Relaxed structures: F-43m BN(100) on I4/mmm Ba4As2O(001)

4 cells of BN(100) on 1 of Ba4As2O(001), with [01-1] along [010]; the film is strained by +0.6% and +0.6% in the plane and −0.2% along its normal. The learned potential PET-MAD placed the film on the substrate, for up to three pairs of terminations. DFT then relaxed up to 6 Å on each side of the interface, with the rest of the substrate held and the rest of the film rigid, and the same atoms of each slab alone.

The interface (6 As, 32 B, 12 Ba, 32 N and 3 O atoms), relaxed in r2SCAN+rVV10:
85
Lattice="5.1361 0 0 0 5.1361 0 0 0 51.84" pbc="T T F"
Ba 0.001 0.014 6.677
As 2.565 2.566 7.409
O 0.003 0.004 9.241
Ba 2.565 0.003 9.652
Ba 5.133 2.574 9.656
As 2.568 2.568 12.146
Ba 0 0 12.825
Ba 2.568 2.568 15.406
As 0 0 16.085
Ba 2.568 0 18.426
Ba 0 2.568 18.426
O 2.568 2.568 18.426
As 0 0 20.767
Ba 2.568 2.568 21.446
Ba 0 0 24.028
As 2.568 2.568 24.706
O 0 0.051 26.75
Ba 0 2.586 26.898
Ba 2.568 5.035 27.106
As 2.568 2.455 29.385
Ba 0 0.648 30.026
B 2.568 1.709 31.436
B 0 3.903 31.979
N 1.346 1.508 32.173
N 3.79 1.508 32.173
N 1.284 4.071 32.209
N 3.852 4.071 32.209
B 1.311 0.26 33.088
B 3.826 0.26 33.088
B 1.309 2.742 33.104
B 3.827 2.742 33.105
N 0.001 0.243 33.997
N 2.569 0.21 34.011
N 0 2.757 34.011
N 2.568 2.787 34.018
B 0 1.495 34.911
B 2.568 1.496 34.916
B 0 4.073 34.899
B 2.568 4.07 34.909
N 1.284 1.499 35.807
N 3.852 1.499 35.807
N 1.284 4.067 35.807
N 3.852 4.067 35.807
B 1.284 0.215 36.707
B 3.852 0.215 36.707
B 1.284 2.783 36.707
B 3.852 2.783 36.707
N 0 0.215 37.608
N 2.568 0.215 37.608
N 0 2.783 37.608
N 2.568 2.783 37.608
B 0 1.499 38.508
B 2.568 1.499 38.508
B 0 4.067 38.508
B 2.568 4.067 38.508
N 1.284 1.499 39.408
N 3.852 1.499 39.408
N 1.284 4.067 39.408
N 3.852 4.067 39.408
B 1.284 0.215 40.309
B 3.852 0.215 40.309
B 1.284 2.783 40.309
B 3.852 2.783 40.309
N 0 0.215 41.209
N 2.568 0.215 41.209
N 0 2.783 41.209
N 2.568 2.783 41.209
B 0.001 1.499 42.096
B 2.569 1.5 42.095
B 0.001 4.068 42.095
B 2.569 4.067 42.096
N 1.299 1.499 42.999
N 3.838 1.499 43
N 1.27 4.067 43
N 3.867 4.067 42.999
B 1.285 0.216 43.906
B 3.852 0.215 43.906
B 1.284 2.783 43.906
B 3.853 2.784 43.906
N 2.567 0.202 44.807
N 5.135 0.228 44.81
N 2.567 2.796 44.81
N 5.135 2.77 44.807
B 5.134 1.5 45.186
B 2.566 4.068 45.186

The strained slab of F-43m BN(100) alone (32 B and 32 N atoms), relaxed in r2SCAN+rVV10:
64
Lattice="5.1361 0 0 0 5.1361 0 0 0 26.88" pbc="T T F"
B 2.568 1.485 6.731
B 0 4.053 6.731
N 1.301 1.485 7.127
N 3.835 1.485 7.127
N 1.267 4.053 7.127
N 3.869 4.053 7.127
B 1.284 0.201 8.029
B 3.852 0.201 8.029
B 1.284 2.769 8.029
B 3.853 2.77 8.029
N 0 0.216 8.941
N 2.568 0.187 8.941
N 0.001 2.754 8.941
N 2.569 2.784 8.94
B 0 1.485 9.841
B 2.568 1.485 9.839
B 0 4.053 9.839
B 2.568 4.053 9.841
N 1.284 1.485 10.739
N 3.852 1.485 10.739
N 1.284 4.053 10.739
N 3.852 4.053 10.739
B 1.284 0.201 11.639
B 3.852 0.201 11.639
B 1.284 2.769 11.639
B 3.852 2.769 11.639
N 0 0.201 12.54
N 2.568 0.201 12.54
N 0 2.769 12.54
N 2.568 2.769 12.54
B 0 1.485 13.44
B 2.568 1.485 13.44
B 0 4.053 13.44
B 2.568 4.053 13.44
N 1.284 1.485 14.34
N 3.852 1.485 14.34
N 1.284 4.053 14.34
N 3.852 4.053 14.34
B 1.284 0.201 15.241
B 3.852 0.201 15.241
B 1.284 2.769 15.241
B 3.852 2.769 15.241
N 0 0.201 16.141
N 2.568 0.201 16.141
N 0 2.769 16.141
N 2.568 2.769 16.141
B 0.001 1.485 17.029
B 2.569 1.486 17.027
B 0.001 4.054 17.027
B 2.569 4.053 17.029
N 1.298 1.485 17.931
N 3.838 1.485 17.932
N 1.27 4.053 17.932
N 3.867 4.053 17.931
B 1.285 0.202 18.838
B 3.852 0.201 18.838
B 1.284 2.769 18.838
B 3.853 2.77 18.838
N 2.567 0.188 19.739
N 5.135 0.214 19.742
N 2.567 2.782 19.742
N 5.135 2.756 19.739
B 5.134 1.486 20.118
B 2.566 4.054 20.118

The interface (6 As, 32 B, 12 Ba, 32 N and 3 O atoms), relaxed in r2SCAN+rVV10:
85
Lattice="5.1361 0 0 0 5.1361 0 0 0 53.76" pbc="T T F"
Ba 0.001 0.014 6.602
As 2.565 2.566 7.335
O 0.003 0.004 9.166
Ba 2.565 0.003 9.578
Ba 5.133 2.574 9.582
As 2.568 2.568 12.072
Ba 0 0 12.75
Ba 2.568 2.568 15.332
As 0 0 16.01
Ba 2.568 0 18.352
Ba 0 2.568 18.352
O 2.568 2.568 18.352
As 0 0 20.693
Ba 2.568 2.568 21.371
Ba 0 0 23.953
As 2.568 2.568 24.631
O 0.021 5.106 26.514
Ba 5.119 2.533 27.026
Ba 2.585 5.109 26.978
As 2.523 2.523 29.212
Ba 0.535 4.816 30.771
N 0.569 2.146 32.485
N 3.139 4.717 32.57
B 3.142 0.581 33.538
B 0.577 1.152 33.507
B 0.576 3.143 33.5
B 3.142 3.713 33.533
N 1.866 0.878 34.359
N 4.421 0.876 34.357
N 1.867 3.412 34.356
N 4.421 3.416 34.354
B 1.883 2.146 35.275
B 4.406 2.146 35.274
B 1.843 4.713 35.263
B 4.444 4.713 35.263
N 0.577 2.145 36.168
N 3.145 2.145 36.184
N 0.575 4.713 36.163
N 3.144 4.713 36.162
B 0.576 0.861 37.069
B 3.144 0.861 37.069
B 0.576 3.429 37.069
B 3.144 3.429 37.069
N 1.86 0.861 37.969
N 4.428 0.861 37.969
N 1.86 3.429 37.969
N 4.428 3.429 37.969
B 1.86 2.145 38.869
B 4.428 2.145 38.869
B 1.86 4.713 38.869
B 4.428 4.713 38.869
N 0.576 2.145 39.77
N 3.144 2.145 39.77
N 0.576 4.713 39.77
N 3.144 4.713 39.77
B 0.576 0.861 40.67
B 3.144 0.861 40.67
B 0.576 3.429 40.67
B 3.144 3.429 40.67
N 1.86 0.861 41.57
N 4.428 0.861 41.57
N 1.86 3.429 41.57
N 4.428 3.429 41.57
B 1.86 2.145 42.471
B 4.428 2.145 42.471
B 1.86 4.713 42.471
B 4.428 4.713 42.471
N 0.575 2.145 43.367
N 3.143 2.145 43.377
N 0.576 4.713 43.377
N 3.143 4.713 43.367
B 3.145 0.84 44.255
B 0.575 0.883 44.256
B 0.577 3.408 44.255
B 3.143 3.451 44.256
N 1.859 0.861 45.177
N 4.427 0.861 45.177
N 1.859 3.429 45.177
N 4.427 3.429 45.177
B 2.146 2.145 45.998
B 4.138 2.145 45.999
B 1.57 4.713 45.999
B 4.714 4.713 45.998
N 3.142 2.148 46.948
N 0.574 4.716 46.948

The strained slab of F-43m BN(100) alone (32 B and 32 N atoms), relaxed in r2SCAN+rVV10:
64
Lattice="5.1361 0 0 0 5.1361 0 0 0 28" pbc="T T F"
N 0.663 2.009 6.831
N 3.231 4.578 6.831
B 3.231 0.438 7.75
B 0.663 1.012 7.75
B 0.663 3.006 7.75
B 3.231 3.581 7.75
N 1.947 0.725 8.589
N 4.515 0.725 8.589
N 1.947 3.293 8.589
N 4.515 3.293 8.589
B 1.964 2.009 9.501
B 4.498 2.009 9.501
B 1.93 4.577 9.501
B 4.532 4.577 9.501
N 0.663 2.009 10.398
N 3.231 2.009 10.402
N 0.662 4.577 10.401
N 3.231 4.577 10.398
B 0.663 0.725 11.299
B 3.231 0.725 11.299
B 0.663 3.293 11.299
B 3.231 3.293 11.299
N 1.947 0.725 12.199
N 4.515 0.725 12.199
N 1.947 3.293 12.199
N 4.515 3.293 12.199
B 1.947 2.009 13.1
B 4.515 2.009 13.1
B 1.947 4.577 13.1
B 4.515 4.577 13.1
N 0.663 2.009 14
N 3.231 2.009 14
N 0.663 4.577 14
N 3.231 4.577 14
B 0.663 0.725 14.9
B 3.231 0.725 14.9
B 0.663 3.293 14.9
B 3.231 3.293 14.9
N 1.947 0.725 15.801
N 4.515 0.725 15.801
N 1.947 3.293 15.801
N 4.515 3.293 15.801
B 1.947 2.009 16.701
B 4.515 2.009 16.701
B 1.947 4.577 16.701
B 4.515 4.577 16.701
N 0.662 2.009 17.598
N 3.23 2.009 17.608
N 0.662 4.577 17.608
N 3.23 4.577 17.598
B 0.662 0.747 18.486
B 3.231 0.704 18.486
B 0.663 3.272 18.486
B 3.23 3.316 18.486
N 1.946 0.725 19.408
N 4.513 0.725 19.407
N 1.945 3.293 19.407
N 4.514 3.293 19.408
B 2.232 2.01 20.228
B 4.224 2.01 20.23
B 1.657 4.578 20.23
B 4.8 4.578 20.228
N 3.228 2.012 21.178
N 0.66 4.58 21.178
